Relaxed structures: Pm-3m Sr3BiN(110) on Fm-3m KCl(110)

2 cells of Sr3BiN(110) on 3 of KCl(110), with [1-10] along [1-1-2]; the film is strained by +3.8% and +3.8% in the plane and −1.5% along its normal. The learned potential PET-MAD placed the film on the substrate, for up to three pairs of terminations. DFT then relaxed up to 6 Å on each side of the interface, with the rest of the substrate held and the rest of the film rigid, and the same atoms of each slab alone.

The interface (12 Bi, 27 Cl, 27 K, 12 N and 36 Sr atoms), relaxed in r2SCAN+rVV10:
114
Lattice="4.4126 6.2403 0 -8.8252 6.2403 0 0 0 53.76" pbc="T T F"
Cl -4.405 3.118 6.799
Cl 0.008 3.118 6.799
Cl -4.405 9.358 6.799
K -4.417 6.239 6.852
K -0.004 6.239 6.852
K 4.409 6.239 6.852
K -2.202 3.123 8.928
Cl -6.62 6.243 8.936
Cl -2.208 6.243 8.936
Cl 2.205 6.243 8.936
K -6.614 9.363 8.928
K -2.202 9.363 8.928
K 0 0 11.17
Cl -4.413 3.12 11.17
Cl 0 3.12 11.17
K -4.413 6.24 11.17
K 0 6.24 11.17
Cl -4.413 9.361 11.17
K -2.206 3.12 13.377
K 2.206 3.12 13.377
Cl -6.619 6.24 13.377
Cl -2.206 6.24 13.377
Cl 2.206 6.24 13.377
K -2.206 9.361 13.377
K 0 0 15.583
Cl -4.413 3.12 15.583
Cl 0 3.12 15.583
K -4.413 6.24 15.583
K 0 6.24 15.583
Cl -4.413 9.361 15.583
K -2.206 3.12 17.789
K 2.206 3.12 17.789
Cl -6.619 6.24 17.789
Cl -2.206 6.24 17.789
Cl 2.206 6.24 17.789
K -2.206 9.361 17.789
Cl -0.057 3.122 19.872
K -4.459 6.267 19.939
Cl -4.368 3.17 20.013
K 0.097 6.27 20.043
Cl -4.37 9.313 19.999
K -4.388 12.427 20.086
K -2.092 3.061 22.146
K 1.853 3.252 22.131
Cl -6.554 6.3 22.279
Cl 2.294 6.293 22.257
K -2.02 9.437 22.262
Cl -1.355 6.052 22.755
Cl -4.621 9.35 23.76
K -3.96 6.61 23.865
Cl -4.197 3.802 24.355
Cl -0.121 2.342 24.598
K -4.056 11.832 25.058
K 0.881 7.269 25.16
Sr -1.61 4.526 25.934
Sr -6.149 8.282 26.077
Sr -5.06 4.628 27.379
N -7.027 6.444 27.424
Bi -2.827 7.631 27.425
N -2.579 3.171 27.595
Bi 1.632 4.777 27.624
Sr -0.587 1.573 27.754
Sr 0.449 7.746 29.116
Sr -3.932 10.777 29.096
Sr -1.762 4.697 29.422
Sr -6.032 7.641 29.453
Bi -4.978 4.652 31.085
Sr 1.688 4.735 31.103
N -0.53 6.291 31.125
Sr -2.691 7.873 31.124
N -4.9 9.38 31.074
Bi -0.498 1.575 31.178
Sr -1.609 4.725 32.913
Sr -6.022 7.845 32.913
Sr 0.597 7.845 32.913
Sr -3.816 10.965 32.913
Sr -0.506 1.605 34.727
N -2.712 3.165 34.727
Sr -4.919 4.725 34.727
Bi 1.7 4.725 34.727
N -7.125 6.285 34.727
Bi -2.712 7.845 34.727
Sr -1.609 4.725 36.541
Sr -6.022 7.845 36.541
Sr 0.597 7.845 36.541
Sr -3.816 10.965 36.541
Bi -0.506 1.605 38.355
Bi -4.919 4.725 38.355
Sr 1.7 4.725 38.355
N -0.506 6.285 38.355
Sr -2.712 7.845 38.355
N -4.919 9.405 38.355
Sr -1.609 4.725 40.169
Sr -6.022 7.845 40.169
Sr 0.597 7.845 40.169
Sr -3.816 10.965 40.169
Sr -0.506 1.605 41.983
N -2.712 3.165 41.983
Sr -4.919 4.725 41.983
Bi 1.7 4.725 41.983
N -7.125 6.285 41.983
Bi -2.712 7.845 41.983
Sr 0.513 7.726 43.591
Sr -3.9 10.847 43.591
Sr -1.722 4.561 44.07
Sr -6.135 7.682 44.07
Bi -0.611 1.458 45.529
Bi -5.024 4.578 45.529
Sr 1.614 4.599 45.55
N -0.394 6.453 45.557
Sr -2.798 7.719 45.55
N -4.807 9.573 45.557
Sr 0.673 7.955 46.993
Sr -3.739 11.075 46.993

The strained slab of Pm-3m Sr3BiN(110) alone (12 Bi, 12 N and 36 Sr atoms), relaxed in r2SCAN+rVV10:
60
Lattice="4.4126 6.2403 0 -8.8252 6.2403 0 0 0 34.56" pbc="T T F"
Sr -1.512 4.853 6.835
Sr -5.927 7.97 6.835
Sr -0.578 1.492 8.313
N -2.592 3.331 8.281
Bi 1.57 4.531 8.285
Sr -4.986 4.61 8.313
N -7.006 6.45 8.282
Bi -2.843 7.651 8.285
Sr -3.94 10.777 9.746
Sr 0.471 7.655 9.752
Sr -1.704 4.58 10.241
Sr -6.116 7.7 10.241
Sr 1.736 4.76 11.841
N -0.492 6.292 11.819
Sr -2.679 7.882 11.841
N -4.905 9.412 11.82
Bi -0.545 1.538 11.852
Bi -4.957 4.658 11.852
Sr -1.59 4.737 13.638
Sr -6.003 7.858 13.638
Sr 0.616 7.858 13.638
Sr -3.796 10.978 13.638
Sr -0.487 1.617 15.452
N -2.693 3.178 15.452
Sr -4.9 4.737 15.452
Bi 1.719 4.737 15.452
N -7.106 6.298 15.452
Bi -2.693 7.858 15.452
Sr -1.59 4.737 17.266
Sr -6.003 7.858 17.266
Sr 0.616 7.858 17.266
Sr -3.796 10.978 17.266
Bi -0.487 1.617 19.08
Bi -4.9 4.737 19.08
Sr 1.719 4.737 19.08
N -0.487 6.298 19.08
Sr -2.693 7.858 19.08
N -4.9 9.418 19.08
Sr -1.59 4.737 20.894
Sr -6.003 7.858 20.894
Sr 0.616 7.858 20.894
Sr -3.796 10.978 20.894
Sr -0.487 1.617 22.709
N -2.693 3.178 22.709
Sr -4.9 4.737 22.709
Bi 1.719 4.737 22.709
N -7.106 6.298 22.709
Bi -2.693 7.858 22.709
Sr 0.532 7.739 24.316
Sr -3.881 10.859 24.316
Sr -1.703 4.574 24.795
Sr -6.115 7.694 24.795
Bi -0.592 1.471 26.254
Bi -5.005 4.591 26.254
Sr 1.633 4.611 26.276
N -0.375 6.465 26.282
Sr -2.779 7.732 26.276
N -4.788 9.585 26.282
Sr 0.692 7.967 27.719
Sr -3.72 11.087 27.719
